Relaxed structures: P6/mmm LaGa2(10-11) on P63/mmc CuAlO2(10-10)

4 cells of LaGa2(10-11) on 3 of CuAlO2(10-10), with [1-210] along [1-210]; the film is strained by −0.8% and −2.6% in the plane and +1.2% along its normal. The learned potential PET-MAD placed the film on the substrate, for up to three pairs of terminations. DFT then relaxed up to 6 Å on each side of the interface, with the rest of the substrate held and the rest of the film rigid, and the same atoms of each slab alone.

The interface (48 Al, 48 Cu, 40 Ga, 20 La and 96 O atoms), relaxed in r2SCAN+rVV10:
252
Lattice="8.5005 0 0 0 11.297 0 0 0 48" pbc="T T F"
O 0 0.961 7.438
O 2.833 0.961 7.438
O 5.667 0.961 7.438
Cu 0 2.819 7.408
Cu 2.834 2.819 7.408
Cu 5.667 2.819 7.408
O 2.831 4.678 7.439
O 5.665 4.678 7.439
O 8.498 4.678 7.439
Al 1.416 0.203 8.256
Al 4.25 0.203 8.256
Al 7.083 0.203 8.256
Al 1.415 5.437 8.255
Al 4.249 5.437 8.255
Al 7.082 5.437 8.255
O 2.831 6.596 8.965
O 5.665 6.596 8.965
O 8.498 6.596 8.965
O -0.001 10.343 8.968
O 2.833 10.343 8.968
O 5.666 10.343 8.968
Cu 2.831 8.469 9.066
Cu 5.665 8.469 9.066
Cu 8.498 8.469 9.066
O 1.417 0.965 9.943
O 4.25 0.965 9.943
O 7.084 0.965 9.943
Cu 1.416 2.822 9.941
Cu 4.249 2.822 9.941
Cu 7.083 2.822 9.941
O 1.416 4.679 9.944
O 4.249 4.679 9.944
O 7.083 4.679 9.944
Al 2.833 5.67 10.701
Al 5.666 5.67 10.701
Al 8.499 5.67 10.701
Al 0 11.273 10.702
Al 2.833 11.273 10.702
Al 5.667 11.273 10.702
O 1.416 6.624 11.515
O 4.25 6.624 11.515
O 7.083 6.624 11.515
Cu 1.418 8.472 11.507
Cu 4.251 8.472 11.507
Cu 7.085 8.472 11.507
O 1.417 10.319 11.516
O 4.251 10.319 11.516
O 7.084 10.319 11.516
O 0 0.956 12.347
O 2.834 0.956 12.347
O 5.667 0.956 12.347
Cu 0.001 2.824 12.344
Cu 2.834 2.824 12.344
Cu 5.668 2.824 12.344
O -0.001 4.691 12.347
O 2.833 4.691 12.347
O 5.666 4.691 12.347
Al 1.417 0 13.164
Al 4.25 0 13.164
Al 7.084 0 13.164
Al 1.417 5.649 13.164
Al 4.25 5.649 13.164
Al 7.084 5.649 13.164
O 0 6.611 13.982
O 2.833 6.611 13.982
O 5.667 6.611 13.982
Cu 0 8.473 13.982
Cu 2.833 8.473 13.982
Cu 5.667 8.473 13.982
O 0 10.334 13.982
O 2.833 10.334 13.982
O 5.667 10.334 13.982
O 1.417 0.963 14.8
O 4.25 0.963 14.8
O 7.084 0.963 14.8
Cu 1.417 2.824 14.8
Cu 4.25 2.824 14.8
Cu 7.084 2.824 14.8
O 1.417 4.686 14.8
O 4.25 4.686 14.8
O 7.084 4.686 14.8
Al 0 0 15.618
Al 2.833 0 15.618
Al 5.667 0 15.618
Al 0 5.649 15.618
Al 2.833 5.649 15.618
Al 5.667 5.649 15.618
O 1.417 6.611 16.436
O 4.25 6.611 16.436
O 7.084 6.611 16.436
Cu 1.417 8.473 16.436
Cu 4.25 8.473 16.436
Cu 7.084 8.473 16.436
O 1.417 10.334 16.436
O 4.25 10.334 16.436
O 7.084 10.334 16.436
O 0 0.963 17.254
O 2.833 0.963 17.254
O 5.667 0.963 17.254
Cu 0 2.824 17.254
Cu 2.833 2.824 17.254
Cu 5.667 2.824 17.254
O 0 4.686 17.254
O 2.833 4.686 17.254
O 5.667 4.686 17.254
Al 1.417 0 18.072
Al 4.25 0 18.072
Al 7.084 0 18.072
Al 1.417 5.649 18.072
Al 4.25 5.649 18.072
Al 7.084 5.649 18.072
O 0 6.611 18.89
O 2.833 6.611 18.89
O 5.667 6.611 18.89
Cu 0 8.473 18.89
Cu 2.833 8.473 18.89
Cu 5.667 8.473 18.89
O 0 10.334 18.89
O 2.833 10.334 18.89
O 5.667 10.334 18.89
O 1.417 0.963 19.708
O 4.25 0.963 19.708
O 7.084 0.963 19.708
Cu 1.417 2.824 19.708
Cu 4.25 2.824 19.708
Cu 7.084 2.824 19.708
O 1.417 4.686 19.708
O 4.25 4.686 19.708
O 7.084 4.686 19.708
Al 0 0 20.526
Al 2.833 0 20.526
Al 5.667 0 20.526
Al 0 5.649 20.526
Al 2.833 5.649 20.526
Al 5.667 5.649 20.526
Cu 1.417 8.472 21.347
Cu 4.25 8.469 21.347
Cu 7.084 8.472 21.347
O 4.25 10.319 21.348
O 1.421 6.621 21.355
O 4.25 6.619 21.364
O 7.079 6.621 21.356
O 1.417 10.323 21.354
O 7.084 10.323 21.354
Cu 0 2.818 22.145
Cu 2.829 2.816 22.142
Cu 5.671 2.816 22.142
O 0 4.693 22.148
O 2.831 4.693 22.143
O 5.67 4.693 22.143
O 0 0.945 22.159
O 2.833 0.942 22.16
O 5.668 0.942 22.16
Al 1.427 5.639 22.968
Al 4.25 5.642 22.981
Al 7.073 5.639 22.968
Al 1.413 11.286 22.987
Al 4.25 11.274 22.971
Al 7.088 11.286 22.986
O 0 6.621 23.817
Cu 0 8.471 23.765
O 2.837 10.309 23.849
O 5.664 10.309 23.849
O 2.838 6.579 23.902
O 5.662 6.579 23.902
O 0 10.314 23.858
Cu 2.887 8.445 23.974
Cu 5.614 8.445 23.974
Cu 1.394 2.798 24.495
Cu 4.25 2.786 24.451
Cu 7.107 2.798 24.495
O 1.398 4.619 24.547
O 4.25 4.587 24.491
O 7.102 4.619 24.548
O 1.411 0.985 24.577
O 4.251 0.981 24.559
O 7.09 0.985 24.577
Al 2.84 0.029 25.423
Al 5.661 0.03 25.422
Al 0 5.647 25.366
Al 2.827 5.485 25.458
Al 5.672 5.485 25.458
Al 0 11.267 25.487
Cu 4.248 8.784 26.442
O 1.388 6.049 26.47
O 7.111 6.049 26.47
O 1.456 10.794 26.45
O 4.252 10.838 26.487
O 7.045 10.795 26.45
O 4.25 5.691 26.567
Cu 2.099 7.684 27.375
Cu 6.397 7.684 27.375
Ga 2.091 2.809 28.531
Ga 6.4 2.81 28.532
La 8.496 5.157 28.586
Ga 4.246 8.277 28.738
Ga 8.496 8.484 28.666
La 2.178 10.636 28.654
La 6.313 10.636 28.651
La 4.246 5.001 28.784
Ga 8.496 1.8 29.387
Ga 4.245 1.864 29.451
Ga 2.071 7.553 29.788
Ga 6.42 7.553 29.788
Ga 8.495 0.06 31.204
Ga 2.111 5.598 31.244
Ga 6.38 5.598 31.243
Ga 4.245 0.107 31.265
La 2.106 2.508 31.794
La 6.387 2.507 31.794
La 4.246 8.203 31.855
La 8.496 8.182 31.926
Ga 2.116 10.673 32.313
Ga 6.374 10.674 32.314
Ga 4.245 5.032 32.353
Ga 8.495 5.052 32.373
Ga 4.245 3.415 34.203
Ga 8.495 3.415 34.203
Ga 2.12 9.063 34.203
Ga 6.37 9.063 34.203
La 4.245 0.204 34.686
La 8.495 0.204 34.686
La 2.12 5.853 34.686
La 6.37 5.853 34.686
Ga 2.12 2.643 35.169
Ga 6.37 2.643 35.169
Ga 4.245 8.292 35.169
Ga 8.495 8.292 35.169
Ga 2.114 1.015 37.049
Ga 6.364 1.015 37.049
Ga 4.239 6.663 37.049
Ga 8.489 6.663 37.049
La 0 3.51 37.433
La 4.25 3.51 37.433
La 2.125 9.158 37.433
La 6.375 9.158 37.433
Ga 4.239 0.364 38.158
Ga 8.489 0.364 38.158
Ga 2.114 6.013 38.158
Ga 6.364 6.013 38.158
Ga 2.114 4.166 39.895
Ga 6.364 4.166 39.895
Ga 4.239 9.814 39.895
Ga 8.489 9.814 39.895
La 2.115 0.974 40.424
La 6.365 0.974 40.424
La 4.24 6.622 40.424
La 8.491 6.622 40.424
Ga 4.239 3.139 40.653
Ga 8.489 3.139 40.653
Ga 2.113 8.788 40.653
Ga 6.364 8.788 40.653

The strained slab of P6/mmm LaGa2(10-11) alone (40 Ga and 20 La atoms), relaxed in r2SCAN+rVV10:
60
Lattice="8.5005 0 0 0 11.297 0 0 0 25.6" pbc="T T F"
Ga 2.118 2.662 6.75
Ga 6.368 2.662 6.75
Ga 4.243 8.31 6.75
Ga 8.493 8.31 6.75
La 4.243 4.864 6.996
La 8.493 4.864 6.996
La 2.118 10.512 6.996
La 6.368 10.512 6.996
Ga 4.243 1.68 7.583
Ga 8.493 1.68 7.583
Ga 2.118 7.329 7.583
Ga 6.368 7.329 7.583
Ga 2.119 5.589 9.379
Ga 6.369 5.589 9.379
Ga 4.244 11.237 9.379
Ga 8.494 11.237 9.379
La 2.118 2.401 9.951
La 6.368 2.401 9.951
La 8.493 8.05 9.951
La 4.243 8.05 9.951
Ga 4.244 4.908 10.44
Ga 8.494 4.908 10.44
Ga 2.119 10.557 10.441
Ga 6.369 10.556 10.44
Ga 4.243 3.318 12.321
Ga 8.493 3.318 12.321
Ga 2.118 8.967 12.321
Ga 6.368 8.967 12.321
La 4.244 0.108 12.804
La 8.494 0.108 12.804
La 2.118 5.756 12.804
La 6.369 5.756 12.804
Ga 2.118 2.547 13.287
Ga 6.368 2.547 13.287
Ga 4.243 8.195 13.287
Ga 8.493 8.195 13.287
Ga 2.112 0.918 15.167
Ga 6.363 0.918 15.167
Ga 4.237 6.566 15.167
Ga 8.488 6.566 15.167
La 4.249 3.413 15.551
La 8.499 3.413 15.551
La 2.124 9.062 15.551
La 6.374 9.062 15.551
Ga 4.237 0.268 16.276
Ga 8.488 0.268 16.276
Ga 2.112 5.916 16.276
Ga 6.363 5.916 16.276
Ga 2.112 4.069 18.013
Ga 6.362 4.069 18.013
Ga 4.237 9.718 18.013
Ga 8.487 9.718 18.013
La 2.114 0.877 18.542
La 6.364 0.877 18.542
La 4.239 6.526 18.542
La 8.489 6.526 18.542
Ga 4.237 3.043 18.771
Ga 8.487 3.043 18.771
Ga 2.112 8.691 18.771
Ga 6.362 8.691 18.771
